Relaxed surfaces of S (R-3)

Miller indices refer to the conventional cell with roughly a = 10.7 Å, c = 4.2 Å. A slab's termination, or an adsorbate's site, needn't be the most stable one. Unless it was free, the lattice is the bulk crystal's, which may come from another functional.

A (10-11) slab (S24), relaxed in r2SCAN+rVV10:
24
Lattice="6.3464 0 0 -2.7149 5.7364 0 0 0 26.9756" pbc="T T F"
S 1.1 4.082 6.749
S 4.166 3.179 7.163
S 2.229 2.468 7.368
S 5.916 0.388 8.099
S 1.27 5.416 8.318
S -1.997 4.515 8.727
S 0.157 2.593 10.611
S 3.244 1.708 11.014
S 1.313 1.004 11.261
S 2.279 4.67 11.903
S 0.348 3.966 12.148
S 3.437 3.082 12.55
S 5.59 1.152 14.425
S 2.333 0.268 14.828
S -2.314 5.3 15.072
S 1.367 3.229 15.715
S -0.564 2.525 15.961
S 2.524 1.64 16.364
S 1.963 5.455 18.249
S -1.305 4.554 18.657
S 3.11 3.846 18.877
S 0.451 1.765 19.607
S 4.861 1.054 19.813
S 1.58 0.152 20.226

A (01-12) slab (S36), relaxed in r2SCAN+rVV10:
36
Lattice="6.3464 0 0 0 10.7245 0 0 0 25.4363" pbc="T T F"
S 1.088 4.756 6.716
S 3.189 7.147 7.211
S 4.154 4.079 7.462
S 1.249 6.597 7.652
S 2.208 3.502 7.905
S 4.322 5.901 8.414
S 3.803 10.159 8.808
S 5.919 1.824 9.303
S 0.539 9.466 9.49
S 3.991 1.248 9.784
S 4.953 8.89 9.966
S 0.731 0.558 10.461
S 0.159 4.792 10.871
S 2.28 7.19 11.345
S 3.246 4.106 11.569
S 0.348 6.62 11.822
S 1.313 3.535 12.043
S 3.436 5.935 12.518
S 2.876 10.151 12.918
S 4.999 1.827 13.393
S 5.964 9.467 13.615
S 3.066 1.256 13.867
S 4.031 8.897 14.091
S 6.153 0.57 14.565
S 5.581 4.804 14.975
S 1.359 7.197 15.47
S 2.321 4.114 15.652
S 5.773 6.621 15.946
S 0.392 3.538 16.133
S 2.509 5.928 16.628
S 1.989 10.186 17.022
S 4.103 1.86 17.531
S 5.063 9.49 17.784
S 2.158 1.284 17.975
S 3.123 8.94 18.226
S 5.223 0.607 18.72

A (4-1-32) slab (S48), relaxed in r2SCAN+rVV10:
48
Lattice="6.3464 0 0 1.8332 13.4707 0 0 0 26.9605" pbc="T T F"
S 2.465 10.902 6.761
S 5.755 11.931 6.955
S 7.702 12.626 6.966
S 5.229 5.378 8.374
S 2.159 6.349 8.508
S 4.091 7.098 8.491
S 6.709 9.303 8.603
S 2.305 10.022 8.623
S 5.577 11.026 8.808
S 3.46 13.404 10.011
S 0.489 1.651 10.148
S 4.9 0.907 10.16
S 3.139 3.814 10.266
S 5.065 4.567 10.266
S 1.983 5.532 10.396
S 6.186 7.925 11.669
S 3.099 8.889 11.802
S 5.03 9.632 11.845
S 7.706 11.815 11.886
S 3.289 12.56 11.891
S 4.721 0.064 12.035
S 2.56 2.43 13.297
S 5.818 3.393 13.429
S 1.402 4.137 13.469
S 4.062 6.298 13.492
S 5.993 7.042 13.531
S 2.905 8.004 13.663
S 7.09 10.37 14.926
S 0.434 0.803 15.115
S 4.008 11.346 15.07
S 5.938 12.09 15.075
S 2.365 1.546 15.158
S 5.625 2.51 15.291
S 3.482 4.902 16.565
S 6.746 5.868 16.694
S 2.326 6.621 16.694
S 4.976 8.783 16.812
S 6.911 9.527 16.8
S 3.838 10.502 16.95
S 8.068 12.879 18.153
S 3.159 0.413 18.337
S 5.102 1.132 18.357
S 1.374 3.337 18.469
S 3.306 4.085 18.453
S 6.582 5.056 18.587
S 5.943 11.28 19.994
S 7.889 11.974 20.005
S 4.833 13.003 20.199

A (02-21) slab (S30), relaxed in r2SCAN+rVV10:
30
Lattice="6.7893 0 0 -1.6811 6.5779 0 0 0 29.0639" pbc="T T F"
S 3.567 5.617 6.744
S 5.2 4.744 7.655
S 4.499 2.871 8.168
S 2.29 6.016 8.317
S 1.599 4.133 8.84
S 3.238 3.265 9.761
S 0.21 1.195 9.9
S 1.834 0.313 10.831
S -0.572 5.028 11.357
S 5.733 1.629 11.475
S 3.328 6.339 12.01
S 4.951 5.458 12.939
S 1.922 3.403 13.005
S 3.55 2.525 13.934
S 2.83 0.662 14.474
S 0.662 3.835 14.59
S -0.057 1.972 15.13
S 1.571 1.094 16.059
S 3.649 5.617 16.125
S 5.273 4.736 17.054
S 4.548 2.868 17.589
S 2.383 6.047 17.707
S 1.658 4.184 18.233
S 3.282 3.302 19.164
S 0.254 1.232 19.303
S 1.893 0.364 20.224
S -0.479 5.059 20.747
S 5.782 1.626 20.895
S 3.401 6.331 21.409
S 5.034 5.458 22.32

A (3-1-21) slab (S30), relaxed in r2SCAN+rVV10:
30
Lattice="6.3464 0 0 -1.7984 8.1319 0 0 0 26.6413" pbc="T T F"
S 4.08 6.485 6.786
S 5.202 4.765 6.947
S 2.137 5.791 6.909
S 5.036 4.282 8.948
S 1.955 5.284 8.907
S 3.096 3.563 9.063
S 0.474 1.429 9.427
S 4.887 0.696 9.583
S -0.18 7.856 9.63
S 4.715 0.241 11.587
S -0.346 7.393 11.639
S 4.07 6.66 11.782
S 1.399 4.525 12.169
S 2.553 2.817 12.348
S -0.533 3.791 12.29
S -0.72 3.311 14.293
S 2.366 2.337 14.351
S 0.434 1.603 14.472
S 2.311 7.6 14.86
S 0.381 6.867 15.002
S 3.465 5.887 15.054
S 0.214 6.404 17.012
S 3.292 5.432 17.059
S 1.359 4.699 17.215
S 5.084 2.565 17.579
S -0.122 0.844 17.734
S 3.144 1.846 17.694
S 6.043 0.337 19.732
S 2.977 1.363 19.695
S 2.301 7.775 19.855

A (21-31) slab (S30), relaxed in r2SCAN+rVV10:
30
Lattice="6.3464 0 0 1.7984 8.1319 0 0 0 27.555" pbc="T T F"
S 2.404 2.012 6.772
S 0.454 1.966 7.458
S 0.274 0.037 8.182
S 3.511 2.059 8.509
S 3.334 0.127 9.229
S 1.379 5.025 9.464
S 1.381 0.09 9.928
S 5.785 5.015 10.165
S 5.598 3.104 10.957
S 2.522 5.115 11.183
S 2.336 3.204 11.953
S 6.808 8.12 12.176
S 6.739 3.19 12.676
S 4.869 8.11 12.901
S 4.671 6.192 13.658
S 6.154 0.052 13.897
S 1.408 6.266 14.654
S 4.086 3.055 14.879
S 5.816 6.256 15.379
S 2.143 3.041 15.602
S 1.956 1.129 16.372
S 5.227 3.14 16.598
S 5.04 1.229 17.39
S 3.097 6.154 17.627
S 3.099 1.219 18.091
S 7.491 6.117 18.326
S 0.968 4.186 19.046
S 4.205 6.207 19.373
S 4.024 4.278 20.097
S 2.075 4.232 20.783

A (11-20) slab (S24), relaxed in r2SCAN+rVV10:
24
Lattice="4.1775 0 0 1.3925 6.1918 0 0 0 33.3422" pbc="T T F"
S 5.096 5.786 6.8
S 0.385 1.395 7.342
S 1.836 4.425 8.048
S 3.698 1.78 9.183
S 5.129 4.802 9.878
S 0.433 0.405 10.433
S 2.337 2.706 12.162
S 3.225 4.487 12.734
S 3.226 1.319 13.414
S 2.341 4.879 14.564
S 2.341 1.711 15.243
S 3.23 3.491 15.817
S 5.125 5.797 17.526
S 0.444 1.385 18.099
S 1.836 4.409 18.778
S 3.737 1.777 19.928
S 5.13 4.801 20.608
S 0.448 0.39 21.18
S 2.352 2.691 22.909
S 3.225 4.486 23.464
S 3.264 1.315 24.159
S 2.342 4.863 25.295
S 2.4 1.701 26
S 3.259 3.502 26.542

A (13-41) slab (S36), relaxed in r2SCAN+rVV10:
36
Lattice="6.7893 0 0 0.0325 9.3173 0 0 0 28.2046" pbc="T T F"
S 0.185 3.631 6.721
S 1.822 3.123 7.873
S 5.725 4.583 8.059
S 1.104 1.567 9.022
S 1.918 6.868 8.964
S 5.01 3.021 9.215
S 3.537 6.358 10.136
S 0.622 7.776 10.296
S 6.648 2.514 10.376
S 3.617 0.623 11.2
S 2.838 4.758 11.243
S 6.719 6.18 11.422
S 5.239 0.118 12.379
S 2.348 1.567 12.529
S 1.559 5.676 12.591
S 5.324 3.754 13.36
S 4.551 7.859 13.506
S 1.656 9.309 13.667
S 0.155 3.242 14.538
S 4.049 4.693 14.699
S 3.277 8.798 14.844
S 0.253 6.876 15.614
S 6.22 1.667 15.676
S 3.329 3.116 15.825
S 1.882 6.372 16.783
S 4.951 2.611 17.005
S 5.762 7.794 16.962
S 1.919 0.72 17.828
S 1.189 4.775 17.909
S 5.064 6.193 18.069
S 3.558 0.213 18.99
S 0.675 1.667 19.183
S 6.682 5.683 19.241
S 2.875 7.968 20.145
S 6.746 0.111 20.331
S 1.627 8.92 21.483

A (4-3-11) slab (S36), relaxed in r2SCAN+rVV10:
36
Lattice="6.7893 0 0 -0.0325 9.3173 0 0 0 27.7367" pbc="T T F"
S 0.547 9.084 6.768
S 1.825 1.369 7.137
S 3.459 0.492 8.038
S 6.615 8.599 8.642
S 5.634 3.069 8.945
S 0.124 4.641 9.347
S 1.473 7.73 9.553
S 2.75 0.025 9.925
S 1.748 3.725 10.231
S 4.924 2.548 10.817
S 3.979 6.172 11.205
S 5.228 7.765 11.631
S 6.559 1.63 11.697
S 1.036 3.215 12.106
S 0.065 6.846 12.515
S 3.244 5.648 13.064
S 2.243 9.316 13.354
S 3.534 1.588 13.772
S 4.872 4.732 13.964
S 6.13 6.321 14.383
S 5.161 0.672 14.673
S 1.518 8.791 15.221
S 0.58 3.105 15.631
S 1.846 4.69 16.04
S 3.145 7.872 16.105
S 4.426 0.148 16.531
S 3.481 3.772 16.92
S 6.658 2.595 17.505
S 5.655 6.295 17.812
S 0.11 7.907 18.184
S 1.492 1.679 18.39
S 2.772 3.251 18.792
S 1.758 7.038 19.095
S 4.946 5.828 19.699
S 6.58 4.951 20.6
S 1.037 6.553 20.969

A (40-41) slab (S42), relaxed in r2SCAN+rVV10:
42
Lattice="8.3284 0 0 1.4234 8.2059 0 0 0 28.6303" pbc="T T F"
S 8.661 1.959 6.826
S 2.2 8.15 6.903
S 4.116 8.113 7.667
S 8.374 2.444 8.807
S 7.74 5.826 8.891
S 7.327 7.846 8.857
S 1.972 2.428 9.57
S 2.406 0.406 9.657
S 1.325 5.773 9.687
S 5.583 0.1 10.846
S 4.545 5.453 10.823
S 4.983 3.434 10.871
S 7.497 0.055 11.632
S 6.884 3.402 11.701
S 9.348 6.231 11.677
S 4.206 5.926 12.808
S 1.718 3.082 12.889
S 2.151 1.06 12.977
S 6.11 5.899 13.616
S 6.548 3.874 13.682
S 4.068 1.032 13.757
S 7.262 0.739 14.948
S 1.413 3.581 14.873
S 9.123 6.919 15.014
S 3.763 1.531 15.741
S 3.331 3.553 15.653
S 2.699 6.892 15.822
S 6.926 1.211 16.929
S 6.313 4.557 16.999
S 5.886 6.588 16.954
S 0.499 1.178 17.76
S 8.227 4.512 17.784
S 2.36 7.366 17.808
S 5.58 7.046 18.943
S 3.076 4.206 18.973
S 3.51 2.185 19.06
S 7.494 6.993 19.739
S 5.436 2.168 19.823
S 7.906 4.973 19.773
S 2.789 4.706 20.964
S 4.705 4.669 21.728
S 5.149 2.654 21.804

A (41-50) slab (S42), relaxed in r2SCAN+rVV10:
42
Lattice="4.1775 0 0 -1.3925 16.382 0 0 0 29.0404" pbc="T T F"
S 3.117 8.387 6.845
S 2.235 10.252 6.816
S 3.139 11.235 8.39
S 2.26 7.496 8.495
S 3.75 4.404 8.81
S 0.439 2.53 8.879
S 2.287 10.334 10.049
S 3.177 8.464 10.077
S 0.439 5.37 10.423
S 3.708 1.645 10.503
S -0.361 14.945 10.809
S 0.517 13.078 10.889
S 0.413 2.599 12.113
S 3.712 4.475 12.056
S 0.488 15.92 12.43
S -0.403 12.176 12.507
S 1.825 7.212 12.925
S 0.94 9.082 12.882
S 0.461 13.149 14.117
S -0.427 15.019 14.051
S 1.839 10.061 14.468
S 0.946 6.321 14.572
S 2.324 3.233 14.923
S 3.212 1.363 14.99
S 0.96 9.17 16.116
S 1.845 7.3 16.159
S 3.187 4.206 16.534
S 2.297 0.462 16.61
S 2.372 13.783 16.927
S -0.927 11.906 16.985
S 3.146 1.437 18.231
S 2.268 3.304 18.151
S -0.923 14.737 18.537
S 2.346 11.011 18.617
S 0.498 6.048 18.991
S -0.392 7.918 18.963
S -0.965 11.977 20.23
S 2.346 13.852 20.162
S 0.525 8.886 20.545
S -0.354 5.147 20.65
S 0.55 6.13 22.224
S -0.332 7.995 22.195

A (10-10) slab (S30), relaxed in r2SCAN+rVV10:
30
Lattice="4.1775 0 0 0 10.7245 0 0 0 29.5439" pbc="T T F"
S 3.629 5.939 6.812
S 0.338 4.114 7.188
S 0.351 7.201 8.175
S 3.661 3.543 8.976
S 1.003 0.566 9.863
S 3.678 6.621 9.973
S 0.396 4.793 10.35
S 1.886 9.475 10.293
S 1.852 1.832 11.268
S 0.97 8.894 12.053
S 0.944 1.254 13.034
S 2.335 5.929 12.994
S 3.223 4.102 13.389
S 1.835 10.154 13.45
S 3.229 7.19 14.37
S 2.341 3.534 15.174
S 3.735 0.57 16.094
S 2.347 6.622 16.155
S 0.448 9.471 16.51
S 3.235 4.795 16.55
S 0.422 1.831 17.491
S 3.718 8.892 18.276
S 0.997 5.931 19.194
S 3.684 1.249 19.251
S 1.892 4.103 19.571
S 0.39 10.158 19.681
S 1.909 7.182 20.568
S 1.041 3.524 21.369
S 1.055 6.611 22.356
S 1.941 4.786 22.732

A (14-50) slab (S42), relaxed in r2SCAN+rVV10:
42
Lattice="4.1775 0 0 1.3925 16.382 0 0 0 29.4728" pbc="T T F"
S 4.996 13.104 6.807
S 1.712 11.387 7.522
S 1.715 14.605 7.903
S 0.918 2.563 8.828
S 5.037 11.165 9.386
S 1.822 0.861 9.56
S 5.045 14.378 9.779
S 1.783 4.078 9.935
S 1.768 12.657 10.496
S 2.398 8.407 10.817
S 0.938 0.62 11.413
S 3.287 6.708 11.581
S 0.913 3.84 11.798
S 3.242 9.919 11.957
S 1.818 2.128 12.529
S 3.72 14.268 12.886
S 2.372 6.464 13.418
S 4.615 12.549 13.609
S 2.337 9.679 13.8
S 4.613 15.765 14.001
S 3.232 7.968 14.551
S 3.73 3.733 14.922
S 3.742 12.318 15.472
S 0.448 2.023 15.673
S 3.74 15.535 15.863
S 4.591 5.237 16.054
S 4.635 13.815 16.587
S 0.967 9.574 16.944
S 3.72 1.783 17.516
S 1.872 7.861 17.675
S 3.675 4.993 17.892
S 1.847 11.081 18.06
S 0.387 3.294 18.656
S 2.409 15.427 18.976
S 1.002 7.623 19.538
S 3.31 13.705 19.693
S 0.963 10.84 19.913
S 1.925 0.537 20.087
S 1.867 9.138 20.645
S 2.462 13.478 21.57
S 1.073 0.314 21.951
S 3.359 14.979 22.666
